Relaxed surfaces of Th5NiN4 (Cmcm)

Miller indices refer to the conventional cell with roughly a = 3.7 Å, b = 53.5 Å, c = 3.7 Å. A slab's termination, or an adsorbate's site, needn't be the most stable one. Unless it was free, the lattice is the bulk crystal's, which may come from another functional.

A (010) slab (8 N, 2 Ni and 10 Th atoms), relaxed in r2SCAN with the first 12 atoms held:
20
Lattice="3.6681 0 0 0 3.6735 0 0 0 39.8118" pbc="T T F"
Th 1.834 0.918 13.98
N 0 2.755 14.039
N 1.834 0.918 16.53
Th 0 2.755 16.546
Th 1.834 0.918 19.133
N 0 2.755 19.126
N 1.834 0.918 21.704
Th 0 2.755 21.702
Th 1.834 0.918 24.279
N 0 2.755 24.277
Th 0 2.755 26.849
N 1.834 0.918 26.855
Th 0 0.918 8.053
Ni 1.834 2.755 8.581
Ni 1.834 0.918 10.361
Th 0 2.755 11.476
Th 1.834 0.918 29.379
N 0 2.755 29.544
N 1.834 0.918 31.93
Th 0 2.755 31.927

A (111) slab (32 N, 8 Ni and 40 Th atoms), relaxed in r2SCAN:
80
Lattice="5.1913 0 0 1.2959 26.7406 0 0 0 24.6135" pbc="T T F"
Ni 0.622 1.162 7.839
Th 3.206 1.956 7.763
N 3.247 4.443 8.153
Th 0.633 4.457 8.165
N 0.633 6.99 8.317
Th 3.236 6.962 8.267
Th 0.644 9.539 8.361
N 3.241 9.541 8.438
N 0.648 12.132 8.549
Th 3.243 12.113 8.459
Th 5.841 14.699 8.557
N 3.246 14.69 8.655
Th 3.247 17.269 8.671
N 5.842 17.261 8.767
Th 5.839 19.867 8.769
Th 5.812 25.065 8.801
Ni 3.163 25.871 8.753
N 3.253 19.879 8.881
N 5.819 22.339 8.939
Th 3.244 22.417 8.881
Ni 3.245 0.77 10.227
Th 0.65 1.654 10.45
N 0.628 4.284 10.481
N 3.242 6.841 10.581
Th 3.237 4.22 10.705
N 0.647 9.425 10.669
Th 0.646 6.825 10.83
N 3.245 12.03 10.767
Th 3.243 9.428 10.928
N 5.842 14.597 10.865
Th 0.649 12.001 11.032
N 3.248 17.198 10.967
Th 3.247 14.593 11.14
N 5.844 19.786 11.067
Th 5.845 17.172 11.244
N 3.247 22.338 11.186
Th 3.251 19.774 11.363
Th 5.847 22.391 11.459
Th 3.259 24.953 11.498
Ni 5.855 25.79 11.5
Ni 0.639 0.699 13.113
Th 3.236 1.536 13.115
Th 0.648 4.098 13.155
Th 3.244 6.715 13.251
N 3.248 4.151 13.428
Th 0.65 9.317 13.369
N 0.651 6.703 13.546
Th 3.248 11.896 13.473
N 3.247 9.291 13.647
Th 5.845 14.487 13.582
N 0.653 11.891 13.748
Th 3.252 17.061 13.685
N 3.25 14.459 13.846
Th 5.849 19.663 13.783
N 5.848 17.064 13.944
Th 3.258 22.269 13.909
N 3.253 19.647 14.032
N 5.866 22.205 14.132
Th 5.845 24.835 14.164
Ni 3.25 25.719 14.386
Th 3.251 4.072 15.732
N 0.676 4.15 15.675
N 3.242 6.61 15.732
Th 0.683 1.423 15.812
Th 0.656 6.622 15.844
N 0.653 9.228 15.847
Ni 3.332 0.617 15.861
Th 3.248 9.22 15.942
N 3.249 11.799 15.958
Th 0.654 11.789 16.056
N 5.847 14.356 16.065
Th 3.252 14.376 16.155
N 3.254 16.948 16.175
Th 5.851 16.95 16.253
Th 3.259 19.526 16.347
N 5.862 19.498 16.296
Th 5.862 22.032 16.449
N 3.248 22.046 16.461
Ni 5.873 25.327 16.775
Th 3.289 24.533 16.85

A (101) slab (64 N, 16 Ni and 80 Th atoms), relaxed in r2SCAN with the first 80 atoms held:
160
Lattice="5.1913 0 0 0 53.4182 0 0 0 24.7048" pbc="T T F"
Ni 3.246 0.83 10.406
Th 0.65 1.826 10.406
Th 3.246 4.344 10.406
N 0.65 4.403 10.406
Th 0.65 6.91 10.406
N 3.246 6.894 10.406
N 0.65 9.49 10.406
Th 3.246 9.497 10.406
Th 0.65 12.066 10.406
N 3.246 12.068 10.406
N 0.65 14.641 10.406
Th 3.246 14.643 10.406
Th 0.65 17.212 10.406
N 3.246 17.219 10.406
N 0.65 19.815 10.406
Th 3.246 19.8 10.406
N 3.246 22.306 10.406
Th 0.65 22.366 10.406
Th 3.246 24.883 10.406
Ni 0.65 25.879 10.406
Ni 1.95 27.539 11.703
Th 4.545 28.535 11.703
Th 1.95 31.053 11.703
N 4.545 31.112 11.703
N 1.95 33.603 11.703
Th 4.545 33.619 11.703
Th 1.95 36.206 11.703
N 4.545 36.199 11.703
N 1.95 38.777 11.703
Th 4.545 38.775 11.703
N 4.545 41.35 11.703
Th 1.95 41.352 11.703
N 1.95 43.928 11.703
Th 4.545 43.922 11.703
Th 1.95 46.509 11.703
N 4.545 46.524 11.703
N 1.95 49.015 11.703
Th 4.545 49.075 11.703
Th 1.95 51.592 11.703
Ni 4.545 52.588 11.703
Ni 0.654 0.83 13.001
Th 3.249 1.826 13.001
Th 0.654 4.344 13.001
N 3.249 4.403 13.001
N 0.654 6.894 13.001
Th 3.249 6.91 13.001
Th 0.654 9.497 13.001
N 3.249 9.49 13.001
N 0.654 12.068 13.001
Th 3.249 12.066 13.001
Th 0.654 14.643 13.001
N 3.249 14.641 13.001
N 0.654 17.219 13.001
Th 3.249 17.212 13.001
Th 0.654 19.8 13.001
N 3.249 19.815 13.001
N 0.654 22.306 13.001
Th 3.249 22.366 13.001
Th 0.654 24.883 13.001
Ni 3.249 25.879 13.001
Ni 4.549 27.539 14.299
Th 1.953 28.535 14.299
N 1.953 31.112 14.299
Th 4.549 31.053 14.299
Th 1.953 33.619 14.299
N 4.549 33.603 14.299
N 1.953 36.199 14.299
Th 4.549 36.206 14.299
Th 1.953 38.775 14.299
N 4.549 38.777 14.299
N 1.953 41.35 14.299
Th 4.549 41.352 14.299
Th 1.953 43.922 14.299
N 4.549 43.928 14.299
N 1.953 46.524 14.299
Th 4.549 46.509 14.299
N 4.549 49.015 14.299
Th 1.953 49.075 14.299
Th 4.549 51.592 14.299
Ni 1.953 52.588 14.299
Th 3.233 1.901 7.756
N 3.238 4.369 7.813
N 0.642 6.918 7.826
N 3.238 19.791 7.826
N 0.642 22.34 7.813
Th 0.638 24.808 7.756
Ni 0.664 1.029 7.874
Th 0.645 4.426 7.941
Th 3.241 6.921 7.924
Th 0.648 9.497 7.926
N 3.245 9.5 7.852
N 0.65 12.072 7.854
Th 3.245 12.068 7.924
Th 0.65 14.641 7.924
N 3.246 14.638 7.854
N 0.649 17.21 7.852
Th 3.243 17.213 7.926
Th 0.645 19.788 7.924
Th 3.24 22.283 7.941
Ni 3.259 25.68 7.874
Ni 4.484 27.526 9.008
Th 1.937 28.519 9.035
Th 4.532 51.609 9.035
Ni 1.888 52.602 9.008
N 1.928 31.104 9.109
N 4.546 33.595 9.129
N 4.546 38.77 9.147
N 1.95 41.357 9.147
N 1.95 46.532 9.129
N 4.523 49.023 9.109
Th 4.536 31.116 9.233
Th 1.944 33.615 9.218
N 1.947 36.218 9.154
Th 4.544 36.208 9.225
Th 1.949 38.778 9.222
Th 4.545 41.35 9.222
Th 1.948 43.919 9.225
N 4.543 43.91 9.154
Th 4.54 46.513 9.218
Th 1.94 49.011 9.233
Th 3.259 4.407 15.472
Th 0.659 6.906 15.487
Th 3.251 9.499 15.48
Th 0.654 12.068 15.483
Th 3.25 14.641 15.483
Th 0.655 17.21 15.48
Th 3.255 19.804 15.487
Th 0.663 22.302 15.472
N 0.675 4.395 15.596
N 3.249 6.886 15.576
N 0.656 9.508 15.551
N 3.249 12.061 15.558
N 0.653 14.648 15.558
N 3.252 17.201 15.551
N 0.653 19.823 15.576
N 3.271 22.314 15.596
Ni 3.311 0.816 15.697
Th 0.667 1.809 15.67
Th 3.262 24.9 15.67
Ni 0.715 25.893 15.697
Ni 1.939 27.738 16.83
Th 1.959 31.135 16.763
Th 4.554 33.63 16.781
Th 1.956 36.206 16.778
Th 4.549 38.777 16.781
Th 1.954 41.35 16.781
Th 4.551 43.922 16.778
Th 1.958 46.498 16.781
Th 4.554 48.992 16.763
Ni 4.535 52.389 16.83
Th 4.561 28.61 16.949
N 4.557 31.078 16.891
N 1.961 33.627 16.879
N 4.55 36.209 16.853
N 1.953 38.781 16.851
N 4.549 41.347 16.851
N 1.954 43.919 16.853
N 4.556 46.5 16.879
N 1.961 49.049 16.891
Th 1.965 51.518 16.949

A (131) slab (32 N, 8 Ni and 40 Th atoms), relaxed in r2SCAN:
80
Lattice="5.1913 0 0 -1.3036 26.9914 0 0 0 25.5229" pbc="T T F"
Th 3.336 15.307 7.817
N 0.426 15.504 8.066
N 3.232 17.551 8.32
Th 0.64 17.812 8.275
Ni 0.609 1.373 8.398
Th 3.201 2.12 8.385
Th 3.238 20.345 8.682
N 0.664 20.389 8.717
N 3.247 4.545 9.046
Th 0.631 4.577 9.031
Th 0.64 22.812 9.004
N 3.225 22.752 9.013
Th 3.209 25.411 9.13
Ni 0.556 26.29 9.159
Th 3.234 7.067 9.399
N 0.631 7.073 9.483
Th 0.641 9.625 9.762
N 3.237 9.568 9.856
N 3.249 14.738 10.046
Th 3.241 12.094 10.12
N 0.643 12.046 10.199
Th 0.645 14.694 10.354
N 0.666 17.36 10.55
Ni 3.252 0.749 10.763
Th 3.242 17.355 10.799
N 3.241 19.973 10.967
Th 0.651 1.554 11.057
Th 0.65 19.93 11.182
N 0.627 4.187 11.305
N 0.645 22.5 11.322
Th 3.236 4.09 11.553
Th 3.247 22.525 11.561
N 3.242 6.729 11.669
Th 0.662 25.056 11.817
Th 0.644 6.672 11.949
Ni 3.251 25.899 11.887
N 0.64 9.264 12.065
Th 3.239 9.276 12.339
N 3.231 11.846 12.513
Th 0.645 11.838 12.66
Th 3.25 14.405 12.862
N 0.664 14.396 13.01
Th 0.656 16.967 13.184
N 3.255 16.979 13.458
Ni 0.644 0.343 13.636
Th 3.252 19.571 13.574
Th 3.233 1.187 13.706
N 0.653 19.514 13.853
Th 0.649 3.718 13.962
Th 0.659 22.153 13.97
N 3.25 3.743 14.201
N 3.268 22.055 14.218
Th 3.245 6.313 14.341
Th 3.244 24.688 14.466
N 0.654 6.27 14.556
Th 0.653 8.887 14.724
Ni 0.644 25.493 14.76
N 3.23 8.882 14.973
Th 3.25 11.549 15.169
N 3.252 14.197 15.324
Th 0.655 14.149 15.403
N 0.647 11.505 15.477
N 0.659 16.674 15.666
Th 3.254 16.618 15.761
N 3.264 19.169 16.04
Th 0.661 19.175 16.124
Th 0.686 0.832 16.393
Ni 2.036 26.944 16.364
Th 3.255 3.431 16.519
N 0.67 3.49 16.51
N 0.649 21.697 16.477
Th 3.264 21.666 16.492
Th 0.657 5.897 16.841
N 3.231 5.853 16.806
Th 0.694 24.122 17.138
Ni 3.286 24.87 17.125
Th 3.255 8.43 17.248
N 0.663 8.691 17.202
N 3.469 10.739 17.457
Th 0.559 10.935 17.705
